Relaxed crystal structures

Y3Al3Cr2O12 (Ia-3d), relaxed in r2SCAN+U:
{"group": "Ia-3d", "cell": {"a": 12.14}, "sites": [["Y", "24c", 0.125, 0, 0.25], ["Al", "24d", 0.375, 0, 0.25], ["Cr", "16a", 0, 0, 0], ["O", "96h", 0.031, 0.0539, 0.6527]]}

Ca3Cr2Si3O12 (Ia-3d), relaxed in r2SCAN+U:
{"group": "Ia-3d", "cell": {"a": 12.008}, "sites": [["Ca", "24c", 0.125, 0, 0.25], ["Si", "24d", 0.375, 0, 0.25], ["Cr", "16a", 0, 0, 0], ["O", "96h", 0.0392, 0.0479, 0.6545]]}

Ce3Be3Cr2O12 (Ia-3d), relaxed in r2SCAN+U:
{"group": "Ia-3d", "cell": {"a": 11.906}, "sites": [["Ce", "24c", 0.125, 0, 0.25], ["Be", "24d", 0.375, 0, 0.25], ["Cr", "16a", 0, 0, 0], ["O", "96h", 0.0344, 0.0518, 0.655]]}

Sr3Cr2Si3O12 (Ia-3d), relaxed in r2SCAN+U:
{"group": "Ia-3d", "cell": {"a": 12.311}, "sites": [["Sr", "24c", 0.125, 0, 0.25], ["Si", "24d", 0.375, 0, 0.25], ["Cr", "16a", 0, 0, 0], ["O", "96h", 0.043, 0.0432, 0.653]]}

Mg3Cr2Si3O12 (Ia-3d), relaxed in r2SCAN+U:
{"group": "Ia-3d", "cell": {"a": 11.609}, "sites": [["Mg", "24c", 0.125, 0, 0.25], ["Si", "24d", 0.375, 0, 0.25], ["Cr", "16a", 0, 0, 0], ["O", "96h", 0.0338, 0.0541, 0.657]]}

Ca3Al2Cr3O12 (Ia-3d), relaxed in r2SCAN+U:
{"group": "Ia-3d", "cell": {"a": 12.169}, "sites": [["Ca", "24c", 0.125, 0, 0.25], ["Cr", "24d", 0.375, 0, 0.25], ["Al", "16a", 0, 0, 0], ["O", "96h", 0.0322, 0.0469, 0.6473]]}

Ca3Al2Cr3O12 (Ia-3d), relaxed in r2SCANh:
{"group": "Ia-3d", "cell": {"a": 12.139}, "sites": [["Ca", "24c", 0.125, 0, 0.25], ["Cr", "24d", 0.375, 0, 0.25], ["Al", "16a", 0, 0, 0], ["O", "96h", 0.0325, 0.0467, 0.6474]]}

Y3Ga3Cr2O12 (Ia-3d), relaxed in r2SCAN+U:
{"group": "Ia-3d", "cell": {"a": 12.286}, "sites": [["Y", "24c", 0.125, 0, 0.25], ["Ga", "24d", 0.375, 0, 0.25], ["Cr", "16a", 0, 0, 0], ["O", "96h", 0.0276, 0.056, 0.6505]]}

La3Ga3Cr2O12 (Ia-3d), relaxed in r2SCAN+U:
{"group": "Ia-3d", "cell": {"a": 12.663}, "sites": [["La", "24c", 0.125, 0, 0.25], ["Ga", "24d", 0.375, 0, 0.25], ["Cr", "16a", 0, 0, 0], ["O", "96h", 0.0316, 0.0503, 0.6482]]}
